Relaxed structures from a DFT study of interstitial O at the coincidence interface of tetragonal WSi2(110) with N-terminated TiN(111)

They can include metastable forms and reference structures, such as a clean host or a free molecule. Learned potentials proposed many of the starting structures, and made any amorphous part.

A slab (N36OSi52Ti27W26), relaxed in r2SCAN with the first 30 atoms held:
142
Lattice="9.0291 0 0 4.4596 7.8509 0 0 0 35.81" pbc="T T F"
Ti 9.008 3.496 12.332
Ti 1.488 0.871 12.423
Ti 7.527 0.857 12.367
Ti 6.018 3.502 12.382
Ti 4.458 6.132 12.35
Ti 7.488 6.1 12.364
Ti 10.525 6.139 12.375
Ti 4.536 0.872 12.461
Ti 3.003 3.52 12.505
N 0.054 0.028 13.44
N 6.02 0.035 13.446
N 10.409 2.684 13.41
N 3.004 5.223 13.431
N 7.472 7.735 13.411
N 4.603 2.68 13.467
N 8.992 5.24 13.517
N 7.53 2.649 13.585
N 6.009 5.255 13.58
Si 9.947 2.996 15.145
W 7.517 4.397 15.073
Si 7.518 1.8 15.235
Si 5.136 3.008 15.206
Si 5.261 5.669 15.233
Si 9.708 5.662 15.187
Si 7.502 7.181 15.15
W 0.703 0.423 15.442
W 5.338 0.416 15.47
W 2.986 4.462 15.484
Si 2.984 1.752 15.637
Si 12.005 7.001 15.594
O 7.481 7.02 5.671
N 3.011 0.289 6.373
N 7.509 2.577 6.506
N 10.51 2.627 6.545
N 5.969 5.148 6.524
N 9.016 5.149 6.521
N 12.007 5.249 6.507
N 4.488 7.829 6.482
N 10.459 7.829 6.484
N 4.515 2.629 6.551
Ti 5.99 6.975 7.142
Ti 8.957 6.973 7.137
Ti 7.492 4.319 7.23
Ti 11.989 6.955 7.24
Ti 5.993 1.734 7.26
Ti 9.026 1.735 7.253
Ti 4.477 4.366 7.284
Ti 10.508 4.365 7.278
Ti 2.995 1.814 7.37
N 7.494 6.147 8.737
N 1.521 0.886 8.791
N 4.516 0.885 8.797
N 7.529 0.876 8.782
N 2.999 3.5 8.817
N 6.007 3.486 8.812
N 9.019 3.487 8.807
N 4.493 6.12 8.764
N 10.495 6.121 8.768
Ti 0.022 0.013 9.896
Ti 3.029 0.008 9.882
Ti 6.029 0.015 9.906
Ti 1.498 2.634 9.932
Ti 7.519 2.622 9.884
Ti 2.988 5.24 9.919
Ti 5.992 5.256 9.867
Ti 9.015 5.26 9.863
Ti 4.518 2.633 9.956
N 6.027 1.756 11.143
N 9.023 1.754 11.124
N 4.505 4.378 11.139
N 7.501 4.376 11.12
N 10.512 4.381 11.127
N 5.985 6.983 11.113
N 8.995 6.983 11.121
N 3.016 1.757 11.165
N 12.002 6.992 11.152
Si 8.593 5.018 17.495
Si 6.386 1.12 17.64
W 8.63 2.421 17.617
Si 6.396 3.739 17.561
Si 10.871 3.748 17.636
Si 4.115 5.024 17.645
W 6.354 6.332 17.619
Si 8.615 7.626 17.631
Si 1.86 1.098 17.708
W 4.141 2.425 17.691
W 10.856 6.337 17.7
Si 13.129 7.658 17.679
W 0.749 0.453 19.922
W 5.263 0.458 19.923
Si 3.016 1.771 19.916
Si 7.529 1.776 19.885
Si 5.253 3.073 19.919
Si 9.746 3.07 19.896
W 2.983 4.372 19.92
W 7.499 4.38 19.897
Si 5.247 5.693 19.886
Si 9.743 5.686 19.908
Si 7.471 6.982 19.891
Si 11.972 6.983 19.914
Si 1.869 1.104 22.176
Si 6.388 1.104 22.172
W 4.128 2.426 22.185
W 8.636 2.419 22.179
Si 6.39 3.736 22.168
Si 10.892 3.728 22.178
Si 4.098 5.029 22.171
Si 8.612 5.029 22.186
W 6.355 6.34 22.17
W 10.871 6.333 22.188
Si 8.614 7.654 22.171
Si 13.118 7.652 22.183
W 5.273 0.445 24.421
W 0.744 0.455 24.424
Si 3 1.747 24.435
Si 5.248 3.061 24.45
Si 9.747 3.065 24.449
Si 5.241 5.693 24.435
Si 7.483 7.006 24.424
Si 7.513 1.762 24.473
W 2.97 4.38 24.465
W 7.51 4.383 24.462
Si 9.763 5.695 24.501
Si 11.984 7.003 24.473
W 4.164 2.391 26.641
W 6.311 6.378 26.608
Si 1.846 1.051 26.736
W 8.652 2.425 26.689
Si 10.954 3.528 26.701
Si 6.37 3.699 26.739
Si 4.112 5.077 26.669
Si 8.531 5.222 26.713
Si 8.614 7.719 26.724
Si 6.387 1.044 26.773
W 10.862 6.344 26.791
Si 13.136 7.72 26.774
W 9.685 4.368 28.623
W 3.242 4.156 28.75
Si 5.557 5.256 28.681
Si 7.552 3.07 28.884
Si 5.272 2.737 29.019
Si 11.17 6.276 29.304

A slab (N36OSi52Ti27W26), relaxed in r2SCAN with the first 30 atoms held:
142
Lattice="9.0291 0 0 4.4596 7.8509 0 0 0 35.81" pbc="T T F"
Ti 9.008 3.496 12.332
Ti 1.488 0.871 12.423
Ti 7.527 0.857 12.367
Ti 6.018 3.502 12.382
Ti 4.458 6.132 12.35
Ti 7.488 6.1 12.364
Ti 10.525 6.139 12.375
Ti 4.536 0.872 12.461
Ti 3.003 3.52 12.505
N 0.054 0.028 13.44
N 6.02 0.035 13.446
N 10.409 2.684 13.41
N 3.004 5.223 13.431
N 7.472 7.735 13.411
N 4.603 2.68 13.467
N 8.992 5.24 13.517
N 7.53 2.649 13.585
N 6.009 5.255 13.58
Si 9.947 2.996 15.145
W 7.517 4.397 15.073
Si 7.518 1.8 15.235
Si 5.136 3.008 15.206
Si 5.261 5.669 15.233
Si 9.708 5.662 15.187
Si 7.502 7.181 15.15
W 0.703 0.423 15.442
W 5.338 0.416 15.47
W 2.986 4.462 15.484
Si 2.984 1.752 15.637
Si 12.005 7.001 15.594
O 0.727 0.427 5.666
N 13.242 7.711 6.355
N 3.101 0.035 6.526
N 4.536 2.644 6.514
N 7.546 2.614 6.479
N 1.56 2.684 6.526
N 8.989 5.235 6.501
N 5.997 5.275 6.478
N 6.013 0.016 6.55
N 2.981 5.225 6.551
Ti 9.032 1.73 7.132
Ti 5.962 7.004 7.132
Ti 7.512 4.375 7.216
Ti 6.016 1.742 7.263
Ti 3.03 1.767 7.255
Ti 4.484 4.375 7.264
Ti 10.5 4.367 7.279
Ti 8.981 6.979 7.277
Ti 11.938 6.951 7.368
N 1.497 0.874 8.733
N 4.524 0.898 8.811
N 7.532 0.889 8.779
N 3.012 3.497 8.812
N 6.013 3.505 8.793
N 9.019 3.494 8.775
N 4.49 6.115 8.78
N 7.488 6.122 8.775
N 10.493 6.111 8.808
Ti 0.021 0.019 9.89
Ti 3.023 0.01 9.887
Ti 6.028 0.023 9.943
Ti 1.502 2.627 9.888
Ti 4.506 2.626 9.934
Ti 7.524 2.617 9.868
Ti 2.989 5.232 9.945
Ti 5.988 5.257 9.866
Ti 9.016 5.254 9.881
N 6.027 1.763 11.142
N 9.028 1.758 11.113
N 4.506 4.373 11.142
N 7.5 4.371 11.123
N 10.512 4.371 11.127
N 5.984 6.987 11.113
N 8.99 6.987 11.128
N 3.011 1.755 11.151
N 12.005 6.993 11.159
Si 8.593 5.016 17.495
Si 6.385 1.119 17.641
W 8.629 2.42 17.618
Si 6.395 3.737 17.562
Si 10.87 3.746 17.635
Si 4.114 5.023 17.645
W 6.354 6.33 17.619
Si 8.614 7.624 17.631
Si 1.859 1.097 17.708
W 4.14 2.424 17.691
W 10.855 6.335 17.7
Si 13.128 7.657 17.679
W 0.748 0.451 19.922
W 5.262 0.456 19.923
Si 3.014 1.769 19.916
Si 7.527 1.774 19.885
Si 5.252 3.071 19.919
Si 9.745 3.068 19.896
W 2.982 4.37 19.92
W 7.497 4.377 19.897
Si 5.246 5.69 19.886
Si 9.741 5.684 19.908
Si 7.469 6.98 19.891
Si 11.97 6.981 19.914
Si 1.866 1.101 22.176
Si 6.385 1.101 22.172
W 4.126 2.423 22.185
W 8.634 2.416 22.18
Si 6.388 3.733 22.168
Si 10.89 3.725 22.178
Si 4.096 5.026 22.171
Si 8.61 5.026 22.186
W 6.353 6.337 22.17
W 10.869 6.33 22.188
Si 13.116 7.649 22.183
Si 8.611 7.651 22.171
W 5.27 0.441 24.421
W 0.741 0.451 24.424
Si 2.998 1.744 24.436
Si 9.745 3.061 24.45
Si 5.238 5.689 24.435
Si 7.48 7.003 24.424
Si 7.511 1.759 24.473
Si 5.246 3.058 24.451
W 2.968 4.376 24.465
W 7.507 4.38 24.462
Si 9.761 5.691 24.501
Si 11.982 7 24.473
W 4.162 2.387 26.641
W 6.308 6.375 26.608
Si 1.844 1.047 26.737
W 8.649 2.421 26.69
Si 10.952 3.524 26.7
Si 6.367 3.695 26.741
Si 4.109 5.073 26.669
Si 8.528 5.218 26.714
Si 8.612 7.715 26.724
Si 6.384 1.04 26.774
W 10.859 6.341 26.791
Si 13.134 7.716 26.774
W 9.682 4.363 28.623
W 3.239 4.152 28.75
Si 5.551 5.254 28.681
Si 7.55 3.065 28.885
Si 5.27 2.735 29.019
Si 11.167 6.272 29.303

A slab (N36OSi52Ti27W26), relaxed in r2SCAN with the first 30 atoms held:
142
Lattice="9.0291 0 0 4.4596 7.8509 0 0 0 35.81" pbc="T T F"
Ti 9.008 3.496 12.332
Ti 1.488 0.871 12.423
Ti 7.527 0.857 12.367
Ti 6.018 3.502 12.382
Ti 4.458 6.132 12.35
Ti 7.488 6.1 12.364
Ti 10.525 6.139 12.375
Ti 4.536 0.872 12.461
Ti 3.003 3.52 12.505
N 0.054 0.028 13.44
N 6.02 0.035 13.446
N 10.409 2.684 13.41
N 3.004 5.223 13.431
N 7.472 7.735 13.411
N 4.603 2.68 13.467
N 8.992 5.24 13.517
N 7.53 2.649 13.585
N 6.009 5.255 13.58
Si 9.947 2.996 15.145
W 7.517 4.397 15.073
Si 7.518 1.8 15.235
Si 5.136 3.008 15.206
Si 5.261 5.669 15.233
Si 9.708 5.662 15.187
Si 7.502 7.181 15.15
W 0.703 0.423 15.442
W 5.338 0.416 15.47
W 2.986 4.462 15.484
Si 2.984 1.752 15.637
Si 12.005 7.001 15.594
N 0.004 0.006 6.504
N 3.015 0.007 6.503
N 6.024 0.007 6.506
N 1.492 2.623 6.503
N 4.501 2.624 6.509
N 7.509 2.622 6.502
N 2.978 5.239 6.507
N 5.985 5.24 6.502
N 8.997 5.24 6.499
Ti 6.003 1.746 7.249
Ti 9.016 1.747 7.241
Ti 4.481 4.364 7.25
Ti 7.491 4.364 7.228
Ti 10.502 4.364 7.242
Ti 5.968 6.983 7.241
Ti 8.979 6.983 7.241
Ti 11.988 6.981 7.25
Ti 2.996 1.747 7.251
N 1.523 0.889 8.785
N 4.514 0.888 8.792
N 7.529 0.887 8.778
N 2.999 3.492 8.793
N 6.004 3.5 8.792
N 9.022 3.5 8.787
N 4.487 6.113 8.779
N 7.495 6.121 8.787
N 10.5 6.115 8.782
Ti 0.012 0.014 9.908
Ti 3.028 0.015 9.899
Ti 6.038 0.016 9.918
Ti 1.509 2.629 9.9
Ti 4.508 2.627 9.926
Ti 7.519 2.621 9.881
Ti 2.988 5.245 9.919
Ti 5.99 5.25 9.879
Ti 9.018 5.254 9.875
N 6.025 1.76 11.137
N 9.026 1.759 11.118
N 4.503 4.373 11.138
N 7.501 4.371 11.124
N 10.514 4.376 11.126
N 5.984 6.985 11.118
N 8.995 6.986 11.127
N 3.016 1.759 11.155
N 12.002 6.991 11.154
Si 8.594 5.017 17.496
Si 6.388 1.12 17.641
W 8.631 2.42 17.617
Si 6.397 3.738 17.562
Si 10.871 3.747 17.637
Si 4.117 5.025 17.646
W 6.355 6.332 17.617
Si 8.615 7.625 17.632
Si 1.861 1.098 17.708
W 4.142 2.425 17.69
W 10.856 6.335 17.698
Si 13.13 7.657 17.679
W 0.752 0.451 19.921
W 5.266 0.457 19.919
Si 3.017 1.771 19.919
Si 7.529 1.774 19.886
Si 5.255 3.073 19.921
Si 9.749 3.071 19.897
W 2.985 4.373 19.918
W 7.499 4.38 19.895
Si 5.249 5.691 19.887
Si 9.744 5.686 19.911
Si 7.474 6.982 19.893
Si 11.975 6.984 19.914
Si 1.875 1.105 22.175
Si 6.387 1.103 22.184
W 4.128 2.424 22.174
W 8.639 2.42 22.17
Si 6.389 3.731 22.169
Si 10.897 3.732 22.185
Si 4.101 5.029 22.176
Si 8.617 5.03 22.184
W 6.359 6.337 22.173
W 10.871 6.336 22.176
Si 13.117 7.649 22.182
Si 8.614 7.655 22.175
W 5.27 0.448 24.422
W 0.746 0.453 24.406
Si 3.002 1.749 24.444
Si 9.76 3.061 24.44
Si 5.236 5.688 24.443
Si 7.479 6.996 24.445
Si 7.521 1.76 24.461
Si 5.26 3.069 24.456
W 2.984 4.382 24.46
W 7.516 4.361 24.453
Si 9.759 5.691 24.493
Si 11.993 6.996 24.482
W 4.144 2.426 26.634
W 6.344 6.369 26.567
Si 1.844 1.052 26.728
Si 6.447 1.079 26.697
W 8.666 2.405 26.663
Si 10.92 3.568 26.673
Si 8.54 5.185 26.701
W 10.872 6.363 26.72
Si 6.339 3.778 26.782
Si 4.135 5.118 26.802
Si 8.57 7.717 26.808
Si 13.152 7.689 26.778
W 9.674 4.337 28.665
Si 7.45 3.038 28.826
W 3.234 3.861 28.803
Si 5.212 1.901 28.934
Si 9.466 7.043 28.981
Si 11.618 6.182 29.219
O 4.195 2.752 30.013

A slab (N36Si52Ti27W26), relaxed in r2SCAN with the first 30 atoms held:
141
Lattice="9.0291 0 0 4.4596 7.8509 0 0 0 35.81" pbc="T T F"
Ti 9.008 3.496 12.332
Ti 1.488 0.871 12.423
Ti 7.527 0.857 12.367
Ti 6.018 3.502 12.382
Ti 4.458 6.132 12.35
Ti 7.488 6.1 12.364
Ti 10.525 6.139 12.375
Ti 4.536 0.872 12.461
Ti 3.003 3.52 12.505
N 0.054 0.028 13.44
N 6.02 0.035 13.446
N 10.409 2.684 13.41
N 3.004 5.223 13.431
N 7.472 7.735 13.411
N 4.603 2.68 13.467
N 8.992 5.24 13.517
N 7.53 2.649 13.585
N 6.009 5.255 13.58
Si 9.947 2.996 15.145
W 7.517 4.397 15.073
Si 7.518 1.8 15.235
Si 5.136 3.008 15.206
Si 5.261 5.669 15.233
Si 9.708 5.662 15.187
Si 7.502 7.181 15.15
W 0.703 0.423 15.442
W 5.338 0.416 15.47
W 2.986 4.462 15.484
Si 2.984 1.752 15.637
Si 12.005 7.001 15.594
N 0.004 0.006 6.504
N 3.014 0.007 6.503
N 6.024 0.007 6.506
N 1.492 2.623 6.503
N 4.501 2.624 6.509
N 7.509 2.622 6.502
N 2.978 5.239 6.507
N 5.985 5.24 6.501
N 8.997 5.24 6.499
Ti 6.003 1.746 7.249
Ti 9.016 1.747 7.241
Ti 4.481 4.364 7.25
Ti 7.491 4.364 7.228
Ti 10.502 4.364 7.242
Ti 5.968 6.983 7.24
Ti 8.979 6.983 7.241
Ti 11.988 6.981 7.249
Ti 2.996 1.747 7.25
N 1.523 0.889 8.785
N 4.514 0.888 8.792
N 7.529 0.887 8.778
N 2.999 3.492 8.793
N 6.004 3.5 8.792
N 9.022 3.5 8.786
N 4.487 6.113 8.779
N 7.495 6.121 8.787
N 10.5 6.115 8.782
Ti 0.012 0.014 9.907
Ti 3.028 0.015 9.899
Ti 6.038 0.016 9.918
Ti 1.509 2.629 9.9
Ti 4.508 2.627 9.926
Ti 7.519 2.621 9.881
Ti 2.988 5.245 9.919
Ti 5.99 5.25 9.879
Ti 9.018 5.254 9.875
N 6.025 1.76 11.137
N 9.026 1.759 11.118
N 4.503 4.373 11.137
N 7.501 4.371 11.123
N 10.514 4.376 11.126
N 5.984 6.986 11.118
N 8.995 6.986 11.127
N 3.016 1.759 11.155
N 12.002 6.991 11.154
Si 8.593 5.018 17.496
Si 6.386 1.12 17.642
W 8.629 2.421 17.619
Si 6.396 3.739 17.562
Si 10.87 3.748 17.636
Si 4.116 5.025 17.645
W 6.355 6.332 17.619
Si 8.615 7.625 17.633
Si 1.86 1.098 17.708
W 4.141 2.425 17.691
W 10.855 6.336 17.7
Si 13.128 7.657 17.68
W 0.749 0.451 19.923
W 5.264 0.457 19.925
Si 3.015 1.77 19.916
Si 7.526 1.774 19.887
Si 5.254 3.073 19.919
Si 9.745 3.07 19.896
W 2.983 4.374 19.92
W 7.498 4.382 19.898
Si 5.248 5.693 19.885
Si 9.742 5.687 19.912
Si 7.473 6.984 19.894
Si 11.971 6.984 19.916
Si 1.87 1.105 22.173
Si 6.382 1.102 22.19
W 4.128 2.421 22.178
W 8.633 2.419 22.174
Si 6.389 3.734 22.164
Si 10.892 3.73 22.174
Si 4.101 5.031 22.165
Si 8.616 5.031 22.189
W 6.358 6.341 22.173
W 10.867 6.338 22.188
Si 8.614 7.656 22.185
Si 13.112 7.65 22.187
W 0.738 0.456 24.414
Si 3.001 1.743 24.432
Si 5.26 3.062 24.433
Si 9.755 3.058 24.431
W 2.985 4.379 24.441
Si 5.238 5.694 24.425
Si 7.477 6.996 24.447
W 5.271 0.441 24.455
Si 7.514 1.759 24.474
W 7.523 4.368 24.457
Si 9.767 5.697 24.52
Si 11.979 6.995 24.497
W 4.133 2.45 26.6
Si 10.949 3.564 26.627
W 6.321 6.377 26.561
Si 1.84 1.065 26.729
W 8.662 2.442 26.668
Si 6.309 3.788 26.716
Si 4.122 5.115 26.695
Si 8.511 5.187 26.715
Si 6.417 1.126 26.813
W 10.869 6.345 26.795
Si 13.155 7.705 26.76
Si 8.513 7.725 26.864
W 9.736 4.269 28.611
W 3.228 4.024 28.72
Si 7.451 3.258 28.791
Si 9.818 7.792 28.869
Si 5.183 2.334 29.017
Si 11.267 6.116 29.526

A slab (N36OSi52Ti27W26), relaxed in r2SCAN with the first 30 atoms held:
142
Lattice="9.0291 0 0 4.4596 7.8509 0 0 0 35.81" pbc="T T F"
Ti 9.008 3.496 12.332
Ti 1.488 0.871 12.423
Ti 7.527 0.857 12.367
Ti 6.018 3.502 12.382
Ti 4.458 6.132 12.35
Ti 7.488 6.1 12.364
Ti 10.525 6.139 12.375
Ti 4.536 0.872 12.461
Ti 3.003 3.52 12.505
N 0.054 0.028 13.44
N 6.02 0.035 13.446
N 10.409 2.684 13.41
N 3.004 5.223 13.431
N 7.472 7.735 13.411
N 4.603 2.68 13.467
N 8.992 5.24 13.517
N 7.53 2.649 13.585
N 6.009 5.255 13.58
Si 9.947 2.996 15.145
W 7.517 4.397 15.073
Si 7.518 1.8 15.235
Si 5.136 3.008 15.206
Si 5.261 5.669 15.233
Si 9.708 5.662 15.187
Si 7.502 7.181 15.15
W 0.703 0.423 15.442
W 5.338 0.416 15.47
W 2.986 4.462 15.484
Si 2.984 1.752 15.637
Si 12.005 7.001 15.594
O 7.484 4.359 3.904
Ti 7.485 4.36 5.517
N 7.509 2.541 6.368
N 5.914 5.281 6.367
N 9.059 5.277 6.364
N 3.014 0.01 6.503
N 6.021 0.006 6.525
N 9.031 0.005 6.52
N 1.494 2.622 6.503
N 4.5 2.623 6.508
N 2.975 5.237 6.525
Ti 2.997 1.748 7.239
Ti 6.044 1.781 7.196
Ti 8.976 1.779 7.186
Ti 4.531 4.382 7.197
Ti 10.447 4.381 7.186
Ti 5.977 6.932 7.185
Ti 8.967 6.927 7.185
Ti 11.986 6.979 7.238
N 1.534 0.896 8.833
N 4.505 0.897 8.84
N 7.529 0.909 8.777
N 3.002 3.481 8.842
N 9.071 3.474 8.846
N 4.505 6.103 8.777
N 10.482 6.105 8.779
N 7.496 6.177 8.847
N 5.958 3.473 8.854
Ti 7.517 2.655 9.783
Ti 6.016 5.233 9.785
Ti 8.994 5.24 9.78
Ti 0.032 0.026 9.888
Ti 3.03 0.019 9.884
Ti 6.018 0.03 9.903
Ti 1.513 2.632 9.887
Ti 4.506 2.628 9.92
Ti 2.99 5.222 9.907
N 6.033 1.756 11.139
N 9.021 1.755 11.119
N 4.503 4.383 11.14
N 7.501 4.37 11.109
N 10.514 4.385 11.126
N 5.976 6.984 11.119
N 9.004 6.983 11.128
N 12.003 6.992 11.143
N 3.017 1.758 11.193
Si 8.592 5.019 17.495
Si 6.385 1.121 17.64
W 8.628 2.423 17.619
Si 6.395 3.74 17.562
Si 10.87 3.748 17.635
Si 4.113 5.026 17.645
W 6.353 6.332 17.621
Si 8.613 7.628 17.631
Si 1.858 1.099 17.707
W 4.139 2.426 17.691
W 10.854 6.337 17.699
Si 13.128 7.659 17.679
W 0.747 0.455 19.922
W 5.261 0.46 19.923
Si 3.013 1.773 19.916
Si 7.526 1.778 19.885
Si 5.251 3.075 19.919
Si 9.744 3.072 19.896
W 2.981 4.375 19.92
W 7.496 4.381 19.898
Si 5.245 5.695 19.886
Si 9.74 5.688 19.908
Si 7.468 6.984 19.891
Si 11.97 6.985 19.914
Si 1.865 1.107 22.176
Si 6.385 1.107 22.172
W 4.125 2.428 22.185
W 8.633 2.421 22.18
Si 6.387 3.738 22.168
Si 10.889 3.731 22.178
Si 4.095 5.031 22.171
Si 8.609 5.032 22.186
W 6.352 6.342 22.17
W 10.868 6.336 22.188
Si 8.611 7.657 22.171
Si 13.115 7.654 22.183
W 5.269 0.448 24.421
W 0.74 0.458 24.424
Si 2.996 1.75 24.435
Si 5.245 3.065 24.449
Si 9.744 3.068 24.45
Si 5.237 5.696 24.435
Si 7.48 7.01 24.424
Si 7.51 1.766 24.473
W 2.967 4.383 24.465
W 7.506 4.387 24.462
Si 9.76 5.698 24.501
Si 11.98 7.006 24.473
W 4.16 2.394 26.641
W 6.307 6.382 26.607
Si 1.842 1.054 26.736
W 8.648 2.429 26.688
Si 10.95 3.531 26.701
Si 6.366 3.701 26.735
Si 4.108 5.081 26.669
Si 8.527 5.225 26.713
Si 8.61 7.722 26.724
Si 6.383 1.048 26.774
W 10.858 6.348 26.792
Si 13.133 7.724 26.775
W 9.684 4.373 28.623
W 3.24 4.158 28.749
Si 5.558 5.255 28.68
Si 7.548 3.079 28.882
Si 5.269 2.738 29.021
Si 11.17 6.278 29.306
